Relaxed surfaces of Ni2SiP3 (R-3)

Miller indices refer to the conventional cell with roughly a = 7.6 Å, c = 9.4 Å. A slab's termination, or an adsorbate's site, needn't be the most stable one. Unless it was free, the lattice is the bulk crystal's, which may come from another functional.

A (10-11) slab (16 Ni, 24 P and 8 Si atoms), relaxed in r2SCAN with the first 24 atoms held:
48
Lattice="7.6658 0 0 0 7.8303 0 0 0 23.5214" pbc="T T F"
P 4.86 1.968 9.776
P 1.891 2.864 9.801
P 1.027 5.883 9.776
P 5.724 6.78 9.801
Ni 0 0 10.416
Ni 3.833 0 10.416
Ni 0 3.915 10.416
Ni 3.833 3.915 10.416
P 1.942 1.051 11.03
P 5.775 4.966 11.03
P 6.639 1.947 11.055
P 2.806 5.862 11.055
Si 4.857 0 12.466
P 3.88 3.019 12.525
Si 1.025 3.915 12.466
P 0.047 6.934 12.525
Ni 2 1.958 13.154
Ni 5.832 1.958 13.154
Ni 2 5.873 13.154
Ni 5.832 5.873 13.154
Si 2.975 0 13.841
P 0.12 0.896 13.783
Si 6.808 3.915 13.841
P 3.953 4.811 13.783
P 7.548 6.725 6.617
P 7.152 1.676 6.776
P 3.333 2.902 7.22
Ni 5.157 1.81 7.641
Si 0.807 4.933 7.565
Ni 1.241 2.667 7.745
Ni 5.995 5.667 7.834
Si 4.41 7.506 7.913
Ni 2.419 6.488 8.116
P 3.955 4.798 8.248
Si 0.78 0.367 8.265
Si 6.619 3.481 8.274
P 5.614 1.085 15.251
P 2.837 2.057 15.316
P 1.786 4.999 15.265
P 6.668 5.968 15.32
Ni 0.893 3.027 15.447
Ni 4.794 3.046 15.505
Ni 4.725 6.944 15.454
Ni 0.959 6.958 15.507
P 0.038 1.047 16.01
P 3.878 4.966 16.018
P 2.868 0.02 16.213
P 6.708 3.934 16.217
